Relaxed structures from a DFT study of Zr on B's site in Al7BN8 (Cm)

They can include metastable forms and reference structures, such as a clean host or a free molecule. Learned potentials proposed many of the starting structures, and made any amorphous part.

A periodic cell (Al42B5N48Zr, net moment 1 μB), relaxed in HSE06:
96
Lattice="9.7657 0 0.0055 4.8829 -9.1373 0.0027 -0.0177 0 -10.5579" pbc="T T T"
Al 0.003 -0.001 -10.554
Al 4.998 -6.076 -10.545
N 12.898 -6.089 -10.54
Al 9.882 -3.063 -10.542
N 8.015 -3.05 -10.543
N 3.112 -0.001 -10.494
Al 5.002 -0.001 -10.54
Al 7.354 -7.556 -9.732
N 10.414 -7.586 -9.694
Al 12.271 -7.59 -9.681
Al 2.472 -1.583 -9.732
N 5.53 -1.553 -9.697
Al 7.387 -1.549 -9.684
N 5.474 -7.622 -9.638
Al 2.481 -4.623 -9.641
N 10.363 -4.601 -9.621
N 5.481 -4.538 -9.624
Al 7.365 -4.516 -9.638
N 10.357 -1.517 -9.635
N 8.071 -7.306 -8.023
N 3.19 -1.832 -8.024
Al 4.859 -7.597 -7.869
Al 9.943 -7.516 -7.923
Al 4.933 -4.597 -7.852
Al 5.059 -1.623 -7.926
Al 9.743 -1.542 -7.867
N 12.71 -7.494 -7.801
N 3.025 -4.796 -7.79
Al 9.817 -4.543 -7.849
N 7.909 -4.343 -7.786
N 7.826 -1.645 -7.804
Zr 7.646 -9.133 -7.102
N 5.532 -6.108 -7
N 10.606 -6.051 -6.988
B 12.212 -6.095 -6.998
Al 7.368 -5.95 -6.988
Al 2.486 -3.187 -6.992
N 5.724 -3.088 -6.992
B 7.33 -3.044 -7
N 10.415 -3.03 -6.998
N 0.54 -0.001 -7.023
N 5.368 -0.001 -6.991
Al 7.32 -0.001 -6.967
N 12.754 -6.097 -5.398
N 7.872 -3.043 -5.401
Al 4.881 -6.101 -5.277
N 7.998 -6.105 -5.255
Al 5.003 -3.051 -5.252
N 3.116 -3.036 -5.258
Al 9.765 -3.039 -5.275
Al 9.885 -6.089 -5.249
Al 0.055 -0.001 -5.242
N 7.933 -0.001 -5.229
Al 4.936 -0.001 -5.141
N 3.084 -0.002 -4.957
N 5.497 -4.601 -4.365
Al 7.379 -4.59 -4.368
Al 2.497 -4.549 -4.371
N 10.38 -4.538 -4.362
N 5.474 -7.596 -4.342
N 10.407 -7.597 -4.322
Al 12.269 -7.627 -4.337
Al 2.477 -1.592 -4.25
N 5.525 -1.542 -4.325
Al 7.386 -1.513 -4.339
N 10.358 -1.543 -4.34
Al 7.359 -7.549 -4.248
Al 4.955 -7.626 -2.56
Al 9.845 -7.586 -2.555
Al 4.962 -4.566 -2.588
Al 9.845 -4.574 -2.585
Al 4.963 -1.553 -2.558
Al 9.839 -1.513 -2.557
N 12.809 -7.75 -2.497
N 7.928 -4.684 -2.536
N 3.046 -4.455 -2.539
N 7.928 -1.389 -2.499
N 7.927 -7.437 -2.443
N 3.044 -1.703 -2.446
N 5.712 -6.085 -1.736
B 7.357 -6.065 -1.71
N 10.44 -6.073 -1.712
Al 12.275 -6.089 -1.703
B 2.475 -3.074 -1.713
N 5.557 -3.066 -1.715
Al 7.392 -3.05 -1.706
N 10.595 -3.054 -1.734
N 0.682 0 -1.712
Al 2.519 -0.001 -1.694
N 5.708 0 -1.741
B 7.351 -0.001 -1.72
N 7.864 -6.033 -0.172
N 2.981 -3.106 -0.174
N 7.893 -0.001 -0.138
Al 9.765 -6.081 -0.008
Al 4.882 -3.058 -0.011

A periodic cell (Al42B5N48Zr, charge -1), relaxed in HSE06:
96
Lattice="9.7657 0 0.0055 4.8829 -9.1373 0.0027 -0.0177 0 -10.5579" pbc="T T T"
Al 5.01 -6.089 -10.529
N 12.909 -6.149 -10.513
N 8.026 -2.987 -10.515
Al 9.893 -3.048 -10.527
N 3.152 0 -10.506
Al 9.703 0 -10.491
Al 7.396 -7.557 -9.742
N 10.436 -7.591 -9.685
Al 2.515 -1.582 -9.744
N 5.553 -1.546 -9.689
Al 12.333 -7.737 -9.604
N 5.534 -7.615 -9.635
Al 2.499 -4.656 -9.636
N 10.38 -4.595 -9.619
N 5.498 -4.543 -9.621
Al 7.384 -4.479 -9.631
N 10.419 -1.522 -9.632
Al 7.45 -1.399 -9.608
N 8.077 -7.409 -7.987
N 3.2 -1.729 -7.991
Al 4.774 -7.633 -7.91
Al 9.996 -7.515 -7.907
Al 5.117 -1.624 -7.91
Al 9.655 -1.503 -7.91
N 3.025 -4.72 -7.784
Al 4.931 -4.624 -7.85
Al 9.816 -4.513 -7.846
N 7.911 -4.416 -7.778
N 12.668 -7.299 -7.687
N 7.781 -1.834 -7.689
Al 12.281 -9.136 -7.152
N 5.488 -9.136 -6.986
N 5.525 -6.151 -7.005
Al 7.363 -5.999 -6.991
N 10.575 -6.002 -6.968
B 12.208 -6.019 -6.965
Al 2.479 -3.136 -6.996
N 5.693 -3.138 -6.97
B 7.324 -3.116 -6.966
N 10.408 -2.983 -7.004
Zr 2.654 -0.001 -7.039
N 5.391 0 -7.005
N 12.753 -6.04 -5.361
N 7.87 -3.094 -5.364
Al 4.878 -6.105 -5.279
Al 9.761 -3.031 -5.277
N 7.921 0.001 -5.312
N 7.987 -6.114 -5.245
Al 9.874 -6.064 -5.243
Al 4.991 -3.074 -5.245
N 3.104 -3.022 -5.249
Al 0.017 0.001 -5.219
Al 5.002 0 -5.177
N 3.103 0.001 -5.027
Al 12.267 -7.615 -4.399
Al 7.384 -1.521 -4.402
N 5.489 -7.606 -4.341
N 10.4 -7.587 -4.343
N 5.492 -4.613 -4.345
Al 7.374 -4.605 -4.337
Al 2.491 -4.531 -4.34
N 10.375 -4.523 -4.343
N 5.517 -1.55 -4.346
N 10.372 -1.53 -4.339
Al 7.367 -7.543 -4.238
Al 2.484 -1.593 -4.241
N 12.815 -7.728 -2.583
Al 4.956 -7.633 -2.552
Al 9.852 -7.585 -2.568
Al 4.966 -4.567 -2.567
Al 9.85 -4.57 -2.565
Al 4.97 -1.552 -2.572
N 7.933 -1.407 -2.585
N 7.932 -4.686 -2.506
N 3.049 -4.449 -2.51
Al 9.84 -1.504 -2.549
N 7.934 -7.442 -2.446
N 3.051 -1.693 -2.449
B 12.245 -9.136 -1.81
N 5.691 0.001 -1.793
N 5.721 -6.086 -1.725
B 7.37 -6.052 -1.696
N 10.453 -6.079 -1.713
Al 12.292 -6.121 -1.685
B 2.487 -3.083 -1.699
N 5.57 -3.058 -1.716
N 10.604 -3.05 -1.723
Al 7.409 -3.014 -1.688
N 0.68 0.001 -1.686
Al 2.516 0.001 -1.675
N 12.739 -9.136 -0.363
N 7.896 -6.02 -0.16
N 3.015 -3.117 -0.163
Al 9.804 -6.086 0.004
Al 4.923 -3.052 0.001
Al 5.074 0 0

A periodic cell (Al42B5N48Zr, charge -2, net moment 1 μB), relaxed in HSE06:
96
Lattice="9.7657 0 0.0055 4.8829 -9.1373 0.0027 -0.0177 0 -10.5579" pbc="T T T"
N 7.965 -9.128 -10.467
N 7.986 -3.058 -10.526
Al 9.854 -3.044 -10.541
Al 4.971 -0.017 -10.535
Al 12.259 -7.59 -9.753
N 10.396 -7.591 -9.715
Al 7.342 -7.54 -9.732
Al 2.474 -4.621 -9.713
Al 2.453 -1.565 -9.683
N 5.504 -1.562 -9.674
N 5.464 -7.613 -9.636
N 10.352 -4.591 -9.644
N 5.477 -4.547 -9.625
Al 7.357 -4.53 -9.632
Al 7.363 -1.565 -9.65
N 10.337 -1.506 -9.618
N 8.049 -7.299 -8.022
N 3.17 -1.811 -7.969
Al 4.835 -7.578 -7.87
Al 9.927 -7.516 -7.943
N 12.692 -7.507 -7.882
N 3.011 -4.776 -7.876
Al 4.917 -4.603 -7.854
Al 9.81 -4.539 -7.868
Al 5.035 -1.618 -7.902
Al 9.733 -1.538 -7.852
N 7.901 -4.341 -7.781
N 7.816 -1.646 -7.775
Zr 7.627 -9.099 -7.065
B 12.209 -6.093 -7.081
N 5.398 -9.125 -7.019
N 10.248 -9.128 -6.986
N 5.517 -6.102 -6.98
N 10.577 -6.047 -7.037
Al 7.352 -5.944 -6.97
Al 2.486 -3.214 -6.971
N 5.713 -3.087 -6.986
B 7.327 -3.035 -6.986
N 10.41 -3.034 -6.998
Al 12.203 -9.106 -6.949
N 12.717 -6.103 -5.62
N 7.88 -3.036 -5.395
N 8.012 -6.111 -5.252
Al 9.916 -6.09 -5.26
Al 9.78 -3.05 -5.263
Al 4.918 -9.131 -5.231
N 12.8 -9.093 -5.2
Al 4.812 -6.103 -5.226
N 3.11 -3.09 -5.229
Al 4.992 -3.06 -5.24
Al 9.843 -9.128 -5.124
N 3.103 -0.023 -4.946
N 5.499 -7.616 -4.354
N 5.518 -4.59 -4.369
Al 7.387 -4.594 -4.354
N 10.397 -4.547 -4.364
N 10.423 -7.59 -4.321
Al 12.327 -7.486 -4.255
Al 2.558 -4.694 -4.285
N 5.522 -1.547 -4.319
Al 7.385 -1.493 -4.327
N 10.354 -1.542 -4.338
Al 7.369 -7.56 -4.237
Al 2.479 -1.624 -4.235
Al 4.852 -7.568 -2.589
Al 9.883 -7.599 -2.55
Al 4.86 -4.625 -2.611
Al 9.883 -4.563 -2.583
Al 9.815 -1.489 -2.55
N 7.951 -4.7 -2.528
Al 4.938 -1.578 -2.549
N 7.912 -1.467 -2.491
N 12.743 -7.97 -2.397
N 7.95 -7.434 -2.436
N 2.977 -4.23 -2.433
N 3.025 -1.627 -2.426
Al 12.349 -6.088 -1.912
N 5.537 -9.099 -1.715
Al 7.375 -9.098 -1.682
N 5.748 -6.087 -1.727
B 7.367 -6.066 -1.714
N 10.473 -6.073 -1.73
N 5.532 -3.105 -1.72
Al 7.369 -3.097 -1.703
B 2.464 -2.996 -1.683
N 10.557 -3.006 -1.713
N 5.668 -0.051 -1.717
B 7.336 -0.079 -1.69
N 7.882 -6.032 -0.166
N 12.906 -6.089 -0.072
N 2.968 -3.048 -0.128
N 7.875 -0.055 -0.097
Al 4.884 -9.131 0.001
Al 5.001 -6.077 -0.01
Al 9.786 -6.077 -0.041
Al 4.866 -3.065 -0.014

A periodic cell (Al42B5N48Zr, charge -3, net moment 2 μB), relaxed in HSE06:
96
Lattice="9.7657 0 0.0055 4.8829 -9.1373 0.0027 -0.0177 0 -10.5579" pbc="T T T"
N 7.972 -9.127 -10.48
N 7.991 -3.065 -10.525
Al 9.858 -3.048 -10.538
Al 4.979 -0.017 -10.529
N 10.416 -7.596 -9.715
Al 12.274 -7.591 -9.742
Al 7.349 -7.537 -9.73
Al 2.481 -4.618 -9.709
Al 2.459 -1.568 -9.692
N 5.521 -1.562 -9.677
N 5.47 -7.615 -9.643
N 10.358 -4.595 -9.644
N 5.483 -4.548 -9.625
Al 7.365 -4.541 -9.626
Al 7.376 -1.568 -9.642
N 10.343 -1.509 -9.623
N 8.076 -7.234 -8.08
N 3.188 -1.863 -8.031
Al 4.873 -7.591 -7.859
Al 9.909 -7.525 -7.937
N 12.725 -7.503 -7.885
N 3.018 -4.783 -7.874
Al 4.922 -4.594 -7.853
Al 9.814 -4.553 -7.865
Al 5.022 -1.608 -7.898
N 7.906 -4.334 -7.777
N 7.841 -1.651 -7.78
Al 9.762 -1.535 -7.841
B 12.222 -6.095 -7.083
N 5.387 -9.132 -7.009
Zr 7.723 -9.111 -7.008
N 10.31 -9.128 -6.992
Al 12.232 -9.105 -6.953
N 5.523 -6.093 -6.981
N 10.595 -6.055 -7.037
Al 7.359 -5.959 -6.99
Al 2.492 -3.201 -6.991
N 5.726 -3.081 -6.988
B 7.338 -3.032 -6.994
N 10.417 -3.047 -6.999
N 12.729 -6.103 -5.618
N 7.89 -3.034 -5.394
N 8.012 -6.11 -5.258
Al 9.917 -6.103 -5.269
Al 9.788 -3.053 -5.266
Al 4.933 -9.135 -5.237
N 12.815 -9.092 -5.191
Al 4.822 -6.102 -5.232
N 3.111 -3.085 -5.237
Al 4.994 -3.048 -5.25
Al 9.84 -9.128 -5.138
N 3.118 -0.016 -4.854
N 5.519 -4.583 -4.374
Al 7.389 -4.59 -4.365
N 10.401 -4.554 -4.368
N 5.499 -7.612 -4.35
N 10.439 -7.591 -4.321
Al 12.338 -7.488 -4.257
Al 2.561 -4.694 -4.296
N 5.534 -1.546 -4.319
Al 7.393 -1.491 -4.329
N 10.356 -1.549 -4.331
Al 7.369 -7.551 -4.229
Al 2.481 -1.624 -4.229
Al 4.853 -7.564 -2.59
Al 9.887 -7.6 -2.557
Al 4.862 -4.627 -2.616
Al 9.886 -4.567 -2.588
Al 4.941 -1.577 -2.555
N 7.954 -4.694 -2.539
N 7.915 -1.467 -2.487
Al 9.818 -1.491 -2.549
N 12.747 -7.973 -2.392
N 7.954 -7.421 -2.432
N 2.979 -4.232 -2.442
N 3.028 -1.638 -2.42
Al 12.355 -6.09 -1.915
N 5.542 -9.098 -1.719
Al 7.382 -9.097 -1.691
N 5.753 -6.083 -1.727
B 7.377 -6.065 -1.712
N 10.478 -6.074 -1.731
N 5.533 -3.107 -1.721
Al 7.371 -3.098 -1.702
B 2.473 -2.998 -1.685
N 10.556 -3.011 -1.714
N 5.671 -0.052 -1.717
B 7.34 -0.082 -1.688
N 7.889 -6.029 -0.183
N 12.912 -6.087 -0.075
N 2.973 -3.054 -0.144
N 7.887 -0.058 -0.096
Al 4.894 -9.133 0.002
Al 5.006 -6.077 -0.009
Al 9.792 -6.087 -0.036
Al 4.872 -3.06 -0.009

A periodic cell (Al42B5N48Zr, charge -3), relaxed in HSE06:
96
Lattice="9.7657 0 0.0055 4.8829 -9.1373 0.0027 -0.0177 0 -10.5579" pbc="T T T"
Al 5.016 -0.02 -10.553
N 8 -9.126 -10.484
Al 14.565 -9.132 -10.48
N 7.991 -3.015 -10.505
Al 9.86 -3.039 -10.528
Al 12.314 -7.702 -9.679
N 10.419 -7.6 -9.705
Al 7.385 -7.545 -9.727
Al 2.492 -4.645 -9.708
Al 2.489 -1.564 -9.711
N 5.524 -1.563 -9.675
N 5.525 -7.603 -9.629
N 5.484 -4.553 -9.617
N 10.369 -4.591 -9.639
Al 7.367 -4.507 -9.625
N 10.397 -1.523 -9.627
Al 7.421 -1.445 -9.595
N 8.066 -7.399 -7.98
N 3.185 -1.724 -7.963
Al 4.748 -7.651 -7.913
Al 9.983 -7.514 -7.923
N 3 -4.702 -7.857
Al 9.798 -4.506 -7.863
Al 5.097 -1.627 -7.894
Al 9.625 -1.465 -7.91
N 12.633 -7.304 -7.778
Al 4.904 -4.642 -7.845
N 7.89 -4.424 -7.772
N 7.752 -1.839 -7.682
Al 12.287 -9.119 -7.137
Zr 7.535 -9.131 -7.008
N 10.28 -9.131 -7.006
N 5.493 -6.161 -6.982
Al 7.332 -6.004 -6.968
N 10.541 -5.997 -7.008
B 12.189 -6.012 -7.034
Al 2.465 -3.153 -6.985
N 5.673 -3.145 -6.967
B 7.304 -3.125 -6.954
N 10.388 -2.977 -7.014
N 0.611 0.001 -6.963
N 12.701 -6.031 -5.551
N 7.868 -3.088 -5.367
N 12.795 -9.105 -5.292
Al 9.89 -6.062 -5.251
Al 9.765 -3.037 -5.273
Al 4.893 -9.132 -5.2
Al 9.9 -9.126 -5.166
Al 4.809 -6.104 -5.215
N 7.991 -6.116 -5.237
N 3.089 -3.051 -5.234
Al 4.974 -3.075 -5.237
N 3.118 -0.006 -5.007
N 5.511 -4.593 -4.359
N 10.386 -4.525 -4.353
Al 7.379 -1.51 -4.386
N 5.507 -7.624 -4.344
N 10.412 -7.58 -4.345
Al 12.313 -7.514 -4.324
Al 2.542 -4.638 -4.278
Al 7.376 -4.602 -4.323
N 5.509 -1.548 -4.341
N 10.354 -1.533 -4.327
Al 7.37 -7.547 -4.218
Al 2.471 -1.609 -4.228
Al 9.891 -7.6 -2.562
Al 4.829 -7.537 -2.582
Al 4.838 -4.673 -2.604
Al 9.888 -4.556 -2.567
Al 4.931 -1.589 -2.563
N 7.9 -1.489 -2.565
N 12.713 -7.976 -2.501
N 7.962 -4.702 -2.503
Al 9.798 -1.469 -2.533
N 7.962 -7.438 -2.435
N 2.957 -4.218 -2.434
N 3.015 -1.609 -2.434
Al 12.379 -6.111 -1.9
N 5.642 -0.057 -1.766
B 7.32 -0.086 -1.78
N 5.513 -9.08 -1.686
Al 7.353 -9.085 -1.665
N 5.794 -6.086 -1.703
B 7.39 -6.057 -1.69
N 10.494 -6.078 -1.738
N 5.529 -3.118 -1.734
Al 7.371 -3.078 -1.692
B 2.453 -2.988 -1.681
N 10.554 -2.995 -1.705
N 7.822 -0.065 -0.301
N 12.922 -6.139 -0.05
N 7.926 -6.025 -0.145
N 2.996 -3.061 -0.131
Al 5.023 -6.09 0.002
Al 9.83 -6.085 -0.033
Al 4.899 -3.067 -0.014

A periodic cell (Al42B5N48Zr, charge +1), relaxed in DD-RSH-CAM:
96
Lattice="9.7657 0 0.0055 4.8829 -9.1373 0.0027 -0.0177 0 -10.5579" pbc="T T T"
Al 5.002 -6.081 -10.545
N 12.901 -6.096 -10.54
Al 9.885 -3.058 -10.542
N 8.018 -3.043 -10.543
N 3.115 -0.001 -10.505
Al 5.006 -0.001 -10.545
Al 7.365 -7.56 -9.747
N 10.399 -7.585 -9.684
Al 12.258 -7.59 -9.687
Al 2.483 -4.628 -9.65
Al 2.483 -1.579 -9.749
N 5.516 -1.554 -9.687
Al 7.375 -1.549 -9.69
N 5.484 -7.631 -9.63
N 10.368 -4.596 -9.624
N 5.486 -4.543 -9.626
Al 7.366 -4.511 -9.647
N 10.368 -1.508 -9.628
N 8.041 -7.399 -7.989
N 3.158 -1.74 -7.991
Al 4.846 -7.569 -7.878
Al 9.938 -7.527 -7.913
Al 4.943 -4.6 -7.857
Al 9.826 -4.541 -7.853
Al 5.055 -1.613 -7.916
Al 9.729 -1.571 -7.876
N 12.714 -7.497 -7.805
N 3.03 -4.779 -7.797
N 7.914 -4.36 -7.793
N 7.83 -1.641 -7.809
N 5.539 -6.11 -6.998
N 10.599 -6.055 -6.992
B 12.21 -6.089 -6.996
Al 7.375 -5.96 -6.99
Al 2.492 -3.179 -6.993
N 5.717 -3.084 -6.995
B 7.327 -3.05 -6.998
N 10.421 -3.029 -6.996
N 0.561 -0.002 -7.016
Zr 2.631 0 -7.025
N 5.375 -0.001 -6.991
Al 7.316 -0.001 -6.973
N 12.755 -6.097 -5.401
N 7.872 -3.042 -5.404
Al 4.883 -6.097 -5.275
N 8.002 -6.105 -5.259
N 3.119 -3.035 -5.262
Al 9.766 -3.043 -5.273
Al 9.889 -6.084 -5.246
Al 5.007 -3.056 -5.249
Al 0.021 -0.001 -5.209
N 7.924 -0.001 -5.236
Al 4.967 -0.001 -5.15
N 3.08 -0.001 -5.029
N 5.501 -4.601 -4.363
Al 7.381 -4.591 -4.367
Al 2.498 -4.548 -4.37
N 10.383 -4.538 -4.361
N 5.484 -7.6 -4.347
N 10.4 -7.6 -4.323
Al 12.262 -7.622 -4.337
N 5.518 -1.539 -4.326
Al 7.38 -1.517 -4.339
N 10.368 -1.54 -4.344
Al 7.368 -7.53 -4.243
Al 2.485 -1.61 -4.246
Al 4.958 -7.626 -2.559
Al 9.854 -7.586 -2.551
Al 4.967 -4.565 -2.585
Al 9.85 -4.575 -2.583
Al 4.971 -1.553 -2.554
Al 9.841 -1.514 -2.555
N 12.813 -7.746 -2.505
N 7.933 -7.45 -2.453
N 7.932 -4.688 -2.536
N 3.049 -4.451 -2.538
N 3.05 -1.689 -2.456
N 7.931 -1.392 -2.507
N 5.717 -6.088 -1.735
B 7.357 -6.064 -1.711
N 10.445 -6.074 -1.712
Al 12.279 -6.087 -1.703
B 2.475 -3.075 -1.714
N 5.563 -3.065 -1.715
Al 7.397 -3.051 -1.706
N 10.601 -3.051 -1.732
N 0.682 -0.001 -1.713
Al 2.517 -0.001 -1.692
N 5.713 0 -1.74
B 7.352 -0.001 -1.723
N 7.873 -6.036 -0.164
N 2.99 -3.103 -0.167
N 7.89 -0.001 -0.136
Al 9.774 -6.075 -0.011
Al 4.891 -3.065 -0.014
Al 0.018 -0.001 -0.002

A periodic cell (Al42B5N48Zr, net moment 1 μB), relaxed in DD-RSH-CAM:
96
Lattice="9.7657 0 0.0055 4.8829 -9.1373 0.0027 -0.0177 0 -10.5579" pbc="T T T"
Al 0.004 -0.001 -10.554
Al 4.996 -6.077 -10.545
N 12.895 -6.09 -10.54
Al 9.879 -3.062 -10.542
N 8.013 -3.049 -10.543
N 3.111 -0.001 -10.493
Al 5.002 -0.001 -10.539
Al 7.355 -7.554 -9.732
N 10.412 -7.586 -9.693
Al 12.267 -7.589 -9.681
Al 2.474 -1.586 -9.732
N 5.529 -1.553 -9.696
Al 7.384 -1.55 -9.684
N 5.475 -7.621 -9.638
Al 2.48 -4.624 -9.643
N 10.363 -4.599 -9.622
N 5.48 -4.54 -9.625
Al 7.363 -4.515 -9.64
N 10.359 -1.518 -9.636
N 8.07 -7.307 -8.022
N 3.189 -1.831 -8.023
Al 4.858 -7.596 -7.869
Al 9.941 -7.515 -7.923
Al 4.934 -4.599 -7.853
Al 5.057 -1.624 -7.926
Al 9.742 -1.543 -7.867
N 12.71 -7.495 -7.803
N 3.025 -4.793 -7.791
Al 9.818 -4.54 -7.85
N 7.909 -4.346 -7.788
N 7.826 -1.644 -7.806
Zr 7.641 -9.133 -7.1
N 5.533 -6.108 -7.001
N 10.605 -6.051 -6.989
B 12.211 -6.092 -6.999
Al 7.369 -5.951 -6.989
Al 2.487 -3.186 -6.993
N 5.722 -3.089 -6.993
B 7.328 -3.046 -7.001
N 10.416 -3.03 -6.998
N 0.529 0 -7.024
N 5.368 -0.001 -6.991
Al 7.322 -0.001 -6.967
N 12.757 -6.097 -5.396
N 7.875 -3.043 -5.399
Al 4.883 -6.101 -5.277
N 7.998 -6.105 -5.255
Al 5.003 -3.051 -5.251
N 3.116 -3.036 -5.258
Al 9.766 -3.039 -5.275
Al 9.886 -6.089 -5.248
Al 0.052 -0.001 -5.243
N 7.931 -0.001 -5.228
Al 4.937 -0.001 -5.14
N 3.09 -0.002 -4.954
N 5.498 -4.6 -4.365
Al 7.379 -4.592 -4.368
Al 2.496 -4.548 -4.371
N 10.381 -4.539 -4.362
N 5.476 -7.597 -4.343
N 10.408 -7.597 -4.321
Al 12.267 -7.627 -4.338
Al 2.479 -1.59 -4.25
N 5.526 -1.543 -4.324
Al 7.384 -1.513 -4.341
N 10.36 -1.542 -4.34
Al 7.362 -7.551 -4.248
Al 4.957 -7.627 -2.561
Al 9.847 -7.585 -2.555
Al 4.964 -4.566 -2.588
Al 9.847 -4.574 -2.586
Al 4.965 -1.554 -2.558
Al 9.84 -1.512 -2.558
N 12.81 -7.748 -2.499
N 7.93 -4.682 -2.537
N 3.047 -4.457 -2.54
N 7.929 -1.391 -2.502
N 7.927 -7.439 -2.444
N 3.045 -1.7 -2.447
N 5.711 -6.085 -1.735
B 7.357 -6.067 -1.708
N 10.441 -6.073 -1.712
Al 12.275 -6.089 -1.703
B 2.475 -3.072 -1.711
N 5.558 -3.066 -1.715
Al 7.392 -3.05 -1.705
N 10.594 -3.054 -1.732
N 0.682 -0.001 -1.712
Al 2.517 -0.001 -1.691
N 5.707 -0.001 -1.739
B 7.352 -0.001 -1.719
N 7.866 -6.034 -0.17
N 2.984 -3.106 -0.172
N 7.894 -0.001 -0.135
Al 9.767 -6.08 -0.009
Al 4.884 -3.059 -0.012

A periodic cell (Al42B5N48Zr, charge -1), relaxed in DD-RSH-CAM:
96
Lattice="9.7657 0 0.0055 4.8829 -9.1373 0.0027 -0.0177 0 -10.5579" pbc="T T T"
Al 5.007 -6.087 -10.531
N 12.906 -6.148 -10.513
N 8.023 -2.988 -10.515
Al 9.89 -3.05 -10.529
N 3.147 0 -10.506
Al 9.703 0 -10.494
Al 7.392 -7.556 -9.742
N 10.432 -7.591 -9.683
Al 2.51 -1.583 -9.745
N 5.549 -1.546 -9.686
Al 12.328 -7.737 -9.605
N 5.53 -7.613 -9.637
Al 2.496 -4.656 -9.638
N 10.377 -4.595 -9.62
N 5.495 -4.542 -9.622
Al 7.38 -4.479 -9.634
N 10.413 -1.525 -9.634
Al 7.445 -1.398 -9.609
N 8.073 -7.41 -7.988
N 3.195 -1.728 -7.992
Al 4.777 -7.627 -7.908
Al 9.992 -7.516 -7.906
Al 5.113 -1.621 -7.908
Al 9.658 -1.509 -7.907
N 3.025 -4.715 -7.786
Al 4.932 -4.621 -7.849
Al 9.816 -4.517 -7.846
N 7.911 -4.421 -7.781
N 12.672 -7.298 -7.688
N 7.785 -1.836 -7.69
Al 12.288 -9.136 -7.151
N 5.482 -9.136 -6.986
N 5.527 -6.145 -7.005
Al 7.365 -5.999 -6.99
N 10.576 -6.005 -6.97
B 12.211 -6.019 -6.968
Al 2.481 -3.137 -6.994
N 5.693 -3.134 -6.972
B 7.327 -3.116 -6.969
N 10.409 -2.99 -7.003
Zr 2.653 -0.001 -7.026
N 5.399 0.001 -7.006
N 12.756 -6.041 -5.36
N 7.874 -3.094 -5.364
Al 4.88 -6.102 -5.278
Al 9.762 -3.034 -5.276
N 7.924 0.001 -5.307
N 7.988 -6.111 -5.243
Al 9.876 -6.066 -5.244
Al 4.993 -3.071 -5.246
N 3.105 -3.026 -5.247
Al 0.019 0.001 -5.217
Al 5 0 -5.179
N 3.106 0.001 -5.021
Al 12.268 -7.613 -4.398
Al 7.385 -1.523 -4.401
N 5.49 -7.604 -4.34
N 10.402 -7.59 -4.343
N 5.495 -4.609 -4.345
Al 7.376 -4.601 -4.337
Al 2.493 -4.534 -4.34
N 10.377 -4.527 -4.343
N 5.519 -1.547 -4.346
N 10.373 -1.532 -4.338
Al 7.369 -7.542 -4.24
Al 2.486 -1.595 -4.243
N 12.815 -7.726 -2.583
Al 4.955 -7.632 -2.553
Al 9.854 -7.585 -2.569
Al 4.968 -4.566 -2.568
Al 9.851 -4.571 -2.565
Al 4.972 -1.552 -2.572
Al 9.839 -1.505 -2.55
N 7.933 -1.41 -2.586
N 7.933 -4.686 -2.507
N 3.05 -4.449 -2.51
N 3.051 -1.691 -2.453
N 7.934 -7.446 -2.45
B 12.246 -9.136 -1.806
N 5.689 0.001 -1.791
N 5.72 -6.086 -1.726
B 7.37 -6.054 -1.695
N 10.454 -6.08 -1.714
Al 12.292 -6.12 -1.686
B 2.488 -3.082 -1.698
N 5.571 -3.057 -1.717
N 10.604 -3.051 -1.723
Al 7.409 -3.015 -1.689
N 0.679 0.001 -1.689
Al 2.514 0.001 -1.673
N 12.74 -9.136 -0.362
N 7.897 -6.023 -0.159
N 3.016 -3.114 -0.161
Al 9.804 -6.086 0.001
Al 4.923 -3.051 -0.002
Al 5.07 0 0.002
